Relaxed structures from a DFT study of interstitial Si in ZrSi (Cmcm)

They can include metastable forms and reference structures, such as a clean host or a free molecule. Learned potentials proposed many of the starting structures, and made any amorphous part.

A periodic cell (48 Si and 48 Zr atoms), relaxed in r2SCAN:
96
Lattice="-7.5379 9.9448 0 7.5379 9.9448 0 7.5379 0 -11.2805" pbc="T T T"
Zr 5.653 3.525 -10.34
Zr 9.422 3.525 -10.34
Si 3.769 5.744 -10.34
Si 7.538 5.744 -10.34
Zr 3.769 8.498 -10.34
Zr 7.538 8.498 -10.34
Zr 11.307 8.498 -10.34
Si 1.884 10.717 -10.34
Si 5.653 10.717 -10.34
Si 9.422 10.717 -10.34
Si 13.191 10.717 -10.34
Zr 5.653 13.47 -10.34
Zr 9.422 13.47 -10.34
Si 3.769 15.689 -10.34
Si 7.538 15.689 -10.34
Zr 7.538 18.443 -10.34
Si 3.769 4.2 -8.46
Si 7.538 4.2 -8.46
Zr 1.885 6.419 -8.46
Zr 5.653 6.419 -8.46
Zr 9.422 6.419 -8.46
Si 1.885 9.173 -8.46
Si 5.653 9.173 -8.46
Si 9.422 9.173 -8.46
Zr 0 11.392 -8.46
Zr 3.769 11.392 -8.46
Zr 7.538 11.392 -8.46
Zr 11.307 11.392 -8.46
Si 3.769 14.145 -8.46
Si 7.538 14.145 -8.46
Zr 5.653 16.364 -8.46
Si 5.653 19.117 -8.46
Zr 1.885 3.525 -6.58
Zr 5.653 3.525 -6.58
Si 3.769 5.744 -6.58
Si 7.538 5.744 -6.58
Zr 0 8.498 -6.58
Zr 3.769 8.498 -6.58
Zr 7.538 8.498 -6.58
Si -1.884 10.717 -6.58
Si 1.885 10.717 -6.58
Si 5.653 10.717 -6.58
Si 9.422 10.717 -6.58
Zr 1.885 13.47 -6.58
Zr 5.653 13.47 -6.58
Si 3.769 15.689 -6.58
Si 7.538 15.689 -6.58
Zr 3.769 18.443 -6.58
Zr 3.769 1.447 -4.7
Si 0 4.2 -4.7
Si 3.769 4.2 -4.7
Zr 1.885 6.419 -4.7
Zr 5.653 6.419 -4.7
Si -1.885 9.173 -4.7
Si 1.885 9.173 -4.7
Si 5.653 9.173 -4.7
Si 9.422 9.173 -4.7
Zr 0 11.392 -4.7
Zr 3.769 11.392 -4.7
Zr 7.538 11.392 -4.7
Si 0 14.145 -4.7
Si 3.769 14.145 -4.7
Zr 1.884 16.364 -4.7
Zr 5.653 16.364 -4.7
Si 1.885 0.772 -2.82
Zr 1.885 3.525 -2.82
Si 0 5.744 -2.82
Si 3.769 5.744 -2.82
Zr -3.769 8.498 -2.82
Zr 0 8.498 -2.82
Zr 3.769 8.498 -2.82
Zr 7.538 8.498 -2.82
Si -1.884 10.717 -2.82
Si 1.885 10.717 -2.82
Si 5.653 10.717 -2.82
Zr -1.884 13.47 -2.82
Zr 1.885 13.47 -2.82
Zr 5.653 13.47 -2.82
Si 0 15.689 -2.82
Si 3.769 15.689 -2.82
Zr 0 1.447 -0.94
Si 0 4.2 -0.94
Si 3.769 4.2 -0.94
Zr -1.885 6.419 -0.94
Zr 1.885 6.419 -0.94
Si -5.653 9.173 -0.94
Si -1.885 9.173 -0.94
Si 1.885 9.173 -0.94
Si 5.653 9.173 -0.94
Zr -3.769 11.392 -0.94
Zr 0 11.392 -0.94
Zr 3.769 11.392 -0.94
Si 0 14.145 -0.94
Si 3.769 14.145 -0.94
Zr -1.885 16.364 -0.94
Zr 1.884 16.364 -0.94

A periodic cell (49 Si and 48 Zr atoms), relaxed in r2SCAN:
97
Lattice="-7.5379 9.9448 0 7.5379 9.9448 0 7.5379 0 -11.2805" pbc="T T T"
Si 7.538 2.324 -10.342
Zr 5.422 3.588 -10.342
Si 3.711 5.776 -10.342
Si 7.538 5.753 -10.342
Zr 3.755 8.506 -10.342
Zr 7.538 8.492 -10.342
Zr 11.321 8.506 -10.342
Si 1.862 10.733 -10.342
Si 5.654 10.718 -10.342
Si 9.422 10.718 -10.342
Si 13.213 10.733 -10.342
Zr 2.116 13.532 -10.342
Zr 5.683 13.476 -10.342
Zr 9.393 13.476 -10.342
Si 3.827 15.72 -10.341
Si 7.538 15.706 -10.342
Zr 7.538 18.486 -10.342
Si 7.538 4.173 -8.484
Zr 5.643 6.393 -8.469
Zr 9.433 6.393 -8.469
Si 5.652 9.159 -8.467
Si 9.423 9.159 -8.467
Zr 3.785 11.386 -8.454
Zr 7.538 11.387 -8.461
Zr 11.29 11.386 -8.454
Si 7.538 14.152 -8.451
Si 3.697 4.208 -8.423
Zr 1.864 6.434 -8.447
Si 1.887 9.187 -8.439
Si 3.841 14.152 -8.423
Zr 5.674 16.379 -8.447
Si 5.65 19.132 -8.439
Zr 0 11.332 -8.108
Zr 1.866 3.512 -6.56
Zr 5.636 3.522 -6.576
Si 3.755 5.74 -6.571
Si 7.538 5.737 -6.592
Zr 0 8.488 -6.558
Zr 3.773 8.483 -6.579
Zr 7.538 8.485 -6.592
Si 5.656 10.705 -6.588
Si 9.419 10.705 -6.588
Zr 1.901 13.467 -6.576
Zr 5.672 13.457 -6.56
Si 3.783 15.685 -6.571
Si 7.538 15.677 -6.564
Zr 3.765 18.427 -6.579
Si -1.966 10.691 -6.515
Si 1.966 10.692 -6.515
Zr 3.769 1.445 -4.701
Si 0 4.188 -4.681
Si 3.769 4.185 -4.701
Zr 1.883 6.403 -4.689
Zr 5.655 6.403 -4.713
Si -1.891 9.147 -4.681
Si 1.89 9.147 -4.681
Si 5.647 9.147 -4.722
Si 9.428 9.147 -4.722
Zr 0 11.371 -4.686
Zr 3.769 11.39 -4.701
Zr 7.538 11.371 -4.716
Si 0 14.133 -4.721
Si 3.769 14.13 -4.701
Zr 1.883 16.347 -4.713
Zr 5.655 16.347 -4.689
Si 1.966 0.747 -2.888
Si 5.572 10.691 -2.888
Zr 1.902 3.522 -2.826
Si 0 5.737 -2.811
Si 3.783 5.74 -2.832
Zr -3.765 8.483 -2.823
Zr 0 8.485 -2.811
Zr 3.764 8.483 -2.824
Zr 7.538 8.488 -2.845
Si -1.881 10.705 -2.814
Si 1.881 10.705 -2.814
Zr -1.866 13.457 -2.843
Zr 1.866 13.457 -2.843
Zr 5.636 13.467 -2.826
Si 0 15.677 -2.839
Si 3.754 15.685 -2.832
Zr 0 1.388 -1.294
Si 3.841 4.208 -0.98
Si -5.65 9.187 -0.963
Si 5.65 9.187 -0.963
Si 0 14.152 -0.952
Si 3.697 14.152 -0.98
Zr -1.864 16.379 -0.956
Zr 1.864 16.379 -0.956
Si 0 4.173 -0.919
Zr -1.895 6.393 -0.934
Zr 1.895 6.393 -0.934
Si -1.885 9.159 -0.935
Si 1.885 9.159 -0.935
Zr -3.753 11.386 -0.949
Zr 0 11.387 -0.941
Zr 3.753 11.386 -0.949

A periodic cell (49 Si and 48 Zr atoms), relaxed in r2SCAN:
97
Lattice="-7.5379 9.9448 0 7.5379 9.9448 0 7.5379 0 -11.2805" pbc="T T T"
Zr 11.308 8.493 -10.353
Si 3.77 15.69 -10.352
Zr 5.636 3.52 -10.32
Zr 9.406 3.53 -10.337
Si 3.77 5.741 -10.324
Si 7.524 5.749 -10.332
Zr 3.77 8.496 -10.319
Zr 7.543 8.491 -10.34
Si 1.804 10.7 -10.275
Si 5.736 10.7 -10.275
Si 9.426 10.713 -10.349
Si 13.189 10.713 -10.349
Zr 5.671 13.475 -10.337
Zr 9.441 13.465 -10.32
Si 7.553 15.693 -10.332
Zr 7.534 18.436 -10.34
Si 7.539 4.193 -8.462
Zr 9.425 6.411 -8.474
Si 9.417 9.156 -8.482
Zr 0.001 11.398 -8.462
Zr 7.539 11.398 -8.462
Zr 11.308 11.379 -8.477
Si 3.77 14.142 -8.482
Si 7.539 14.138 -8.462
Zr 5.653 16.356 -8.474
Si 5.66 19.101 -8.482
Si 3.77 4.197 -8.442
Zr 1.887 6.411 -8.45
Zr 5.653 6.411 -8.45
Si 1.879 9.156 -8.441
Si 5.66 9.156 -8.441
Zr 3.77 11.379 -8.447
Zr 1.868 3.53 -6.587
Zr 5.671 3.53 -6.587
Si 3.77 5.745 -6.572
Si 7.553 5.749 -6.592
Zr 0.005 8.491 -6.584
Zr 3.77 8.493 -6.571
Zr 7.535 8.491 -6.584
Si -1.802 10.7 -6.649
Si 1.888 10.713 -6.575
Si 5.651 10.713 -6.575
Si 9.342 10.7 -6.649
Zr 1.904 13.465 -6.604
Zr 5.636 13.465 -6.604
Si 3.77 15.686 -6.6
Si 7.524 15.693 -6.592
Zr 3.77 18.441 -6.605
Zr 3.77 1.396 -5.055
Si 3.77 4.181 -4.68
Zr 1.875 6.401 -4.694
Zr 5.665 6.401 -4.694
Si -1.881 9.195 -4.724
Si 1.884 9.168 -4.696
Si 5.655 9.168 -4.696
Si 9.42 9.195 -4.724
Zr 0.017 11.394 -4.709
Zr 3.77 11.395 -4.702
Zr 7.522 11.394 -4.709
Si 0.072 14.161 -4.74
Si 3.77 14.16 -4.712
Si 7.467 14.161 -4.74
Zr 1.905 16.387 -4.717
Zr 5.634 16.387 -4.717
Si 1.907 0.797 -2.822
Zr 1.654 3.596 -2.822
Si -0.057 5.784 -2.822
Si 3.77 5.761 -2.822
Zr -0.013 8.514 -2.822
Zr 3.77 8.501 -2.822
Zr 7.553 8.514 -2.822
Zr -3.768 8.55 -2.822
Si -1.906 10.741 -2.822
Si 1.886 10.726 -2.822
Si 5.654 10.726 -2.822
Si -3.768 12.275 -2.822
Zr -1.653 13.541 -2.821
Zr 1.915 13.484 -2.822
Zr 5.625 13.484 -2.822
Si 0.059 15.729 -2.822
Si 3.77 15.715 -2.822
Si 3.77 4.181 -0.964
Zr -0.016 1.45 -0.934
Si -0.071 4.216 -0.903
Zr -1.904 6.442 -0.927
Zr 1.875 6.401 -0.949
Si -5.656 9.196 -0.919
Si -1.881 9.195 -0.919
Si 1.884 9.168 -0.947
Si 5.655 9.168 -0.947
Zr 0.017 11.394 -0.934
Zr 3.77 11.395 -0.942
Si 0.072 14.161 -0.903
Si 3.77 14.16 -0.931
Zr -1.873 16.346 -0.949
Zr 1.905 16.387 -0.927
Zr -3.768 11.341 -0.588

A periodic cell (49 Si and 48 Zr atoms), relaxed in r2SCAN:
97
Lattice="-7.5379 9.9448 0 7.5379 9.9448 0 7.5379 0 -11.2805" pbc="T T T"
Zr 5.654 13.49 -10.352
Zr 5.653 3.516 -10.335
Zr 9.431 3.524 -10.332
Si 3.773 5.72 -10.321
Si 7.534 5.72 -10.321
Zr 3.743 8.469 -10.3
Zr 7.564 8.469 -10.3
Zr 11.304 8.518 -10.338
Si 1.905 10.725 -10.346
Si 5.654 10.709 -10.329
Si 9.402 10.725 -10.346
Si 13.191 10.724 -10.344
Zr 9.414 13.469 -10.332
Si 3.763 15.712 -10.336
Si 7.543 15.712 -10.336
Zr 7.541 18.463 -10.338
Si 3.774 4.191 -8.456
Si 7.533 4.191 -8.456
Zr 1.884 6.418 -8.462
Zr 5.654 6.415 -8.451
Zr 9.423 6.418 -8.462
Si 1.884 9.189 -8.462
Si 5.654 9.171 -8.454
Si 9.423 9.189 -8.462
Zr -0.003 11.389 -8.459
Zr 3.772 11.389 -8.465
Zr 7.535 11.389 -8.465
Zr 11.31 11.389 -8.458
Si 3.774 14.136 -8.469
Si 7.532 14.136 -8.469
Zr 5.653 16.36 -8.473
Si 5.654 19.116 -8.47
Zr 1.892 3.524 -6.592
Zr 5.654 3.546 -6.573
Si 3.763 5.768 -6.588
Si 7.544 5.768 -6.588
Zr 0.026 8.469 -6.624
Zr 3.766 8.519 -6.586
Zr 7.541 8.519 -6.586
Si -1.884 10.71 -6.594
Si 1.863 10.726 -6.577
Si 5.654 10.724 -6.579
Si 9.444 10.726 -6.577
Zr 1.877 13.469 -6.592
Zr 5.653 13.461 -6.589
Si 3.773 15.665 -6.603
Si 7.534 15.665 -6.603
Zr 3.743 18.414 -6.624
Si -1.884 8.963 -4.856
Zr 3.829 1.41 -4.661
Si 0.012 4.166 -4.713
Si 3.739 4.263 -4.716
Zr 1.846 6.424 -4.737
Zr 5.654 6.517 -4.729
Si 1.876 9.179 -4.714
Si 5.654 9.218 -4.7
Si 9.431 9.179 -4.714
Zr -0.059 11.355 -4.662
Zr 3.751 11.394 -4.705
Zr 7.556 11.394 -4.705
Si 3.757 14.111 -4.713
Si 0.03 14.208 -4.716
Zr 5.654 16.254 -4.716
Zr 1.923 16.369 -4.737
Si 1.903 0.769 -2.821
Zr 1.901 3.541 -2.822
Si -0.003 5.659 -2.822
Si 3.645 5.912 -2.822
Zr -3.859 8.336 -2.821
Zr 0.09 8.336 -2.821
Zr 3.761 8.575 -2.822
Zr 7.546 8.575 -2.822
Si -1.885 9.891 -2.822
Si 1.866 10.713 -2.821
Si 5.653 10.744 -2.822
Si -1.883 11.929 -2.816
Zr 1.868 13.486 -2.822
Zr 5.653 13.452 -2.822
Zr -1.885 14.152 -2.825
Si 3.772 15.604 -2.822
Si 0.125 15.857 -2.822
Zr -3.711 11.354 -0.979
Zr -0.058 11.353 -0.979
Zr 0.018 1.449 -0.938
Si 0.012 4.166 -0.93
Si 3.739 4.263 -0.929
Zr -1.884 6.309 -0.927
Zr 1.846 6.424 -0.907
Si -5.645 9.179 -0.928
Si 1.876 9.179 -0.928
Si 5.654 9.218 -0.943
Zr 3.752 11.394 -0.938
Si 3.757 14.11 -0.93
Si 0.029 14.208 -0.929
Zr 1.923 16.369 -0.906
Zr -1.884 16.461 -0.915
Si -1.884 8.962 -0.787

A periodic cell (49 Si and 48 Zr atoms), relaxed in r2SCAN:
97
Lattice="-7.5379 9.9448 0 7.5379 9.9448 0 7.5379 0 -11.2805" pbc="T T T"
Zr 9.417 3.569 -10.714
Zr 5.632 3.515 -10.368
Si 3.765 5.742 -10.355
Si 7.529 5.714 -10.383
Zr 3.774 8.508 -10.353
Zr 7.553 8.467 -10.375
Zr 11.281 8.467 -10.375
Si 5.72 10.694 -10.399
Si 9.417 10.695 -10.371
Si 13.114 10.694 -10.399
Zr 5.664 13.46 -10.368
Zr 9.417 13.459 -10.361
Si 3.767 15.659 -10.383
Si 7.532 15.687 -10.355
Zr 7.522 18.453 -10.353
Si 1.879 10.729 -10.339
Si 3.763 4.183 -8.48
Si 7.554 4.169 -8.481
Zr 1.879 6.409 -8.48
Zr 5.662 6.395 -8.481
Zr 9.417 6.359 -8.48
Si 1.879 9.148 -8.481
Si 5.706 9.126 -8.48
Si 9.417 9.14 -8.48
Zr -0.236 11.314 -8.48
Zr 3.994 11.314 -8.48
Zr 7.562 11.37 -8.48
Zr 11.272 11.37 -8.48
Si 1.879 12.58 -8.481
Si 3.742 14.114 -8.481
Si 7.533 14.128 -8.48
Zr 5.634 16.34 -8.481
Si 5.59 19.071 -8.48
Zr 1.879 3.514 -6.6
Zr 5.632 3.515 -6.593
Si 3.764 5.742 -6.606
Si 7.529 5.714 -6.578
Zr -0.016 8.508 -6.608
Zr 3.774 8.508 -6.608
Zr 7.553 8.467 -6.585
Si -1.962 10.694 -6.562
Si 1.879 10.728 -6.622
Si 5.72 10.694 -6.562
Si 9.417 10.695 -6.59
Zr 5.664 13.46 -6.593
Si 3.767 15.659 -6.578
Si 7.532 15.687 -6.606
Zr 3.743 18.412 -6.585
Zr 1.879 13.514 -6.247
Zr 3.745 1.445 -4.698
Si -0.002 4.196 -4.727
Si 3.76 4.196 -4.727
Zr 1.879 6.416 -4.731
Zr 5.644 6.419 -4.718
Si -1.904 9.161 -4.71
Si 1.879 9.164 -4.731
Si 5.662 9.161 -4.71
Si 9.417 9.169 -4.702
Zr -0.022 11.38 -4.715
Zr 3.781 11.379 -4.715
Zr 7.551 11.389 -4.698
Si -0.087 14.155 -4.653
Si 3.845 14.155 -4.653
Zr 1.879 16.358 -4.697
Zr 5.652 16.364 -4.718
Zr 1.879 3.53 -2.855
Si -0.012 5.754 -2.861
Si 3.77 5.754 -2.861
Zr -0.004 8.499 -2.852
Zr 3.762 8.499 -2.852
Si 1.879 10.713 -2.86
Si 1.879 0.768 -2.82
Zr -3.776 8.499 -2.828
Zr 7.534 8.499 -2.828
Si -1.89 10.716 -2.84
Si 5.648 10.716 -2.84
Zr -1.89 13.457 -2.84
Zr 1.879 13.475 -2.825
Zr 5.648 13.456 -2.84
Si -0.012 15.699 -2.82
Si 3.77 15.699 -2.82
Zr -0.023 1.435 -0.965
Si -0.087 4.21 -1.027
Si 3.845 4.21 -1.027
Zr -1.894 6.419 -0.962
Zr 1.879 6.413 -0.984
Si -1.876 9.161 -0.97
Si 1.879 9.169 -0.978
Si 5.633 9.161 -0.97
Zr -3.757 11.38 -0.965
Zr 0.013 11.389 -0.982
Zr 3.745 11.389 -0.982
Si -0.002 14.141 -0.953
Si 3.761 14.141 -0.953
Zr -1.886 16.364 -0.962
Si -5.659 9.164 -0.95
Zr 1.879 16.361 -0.949
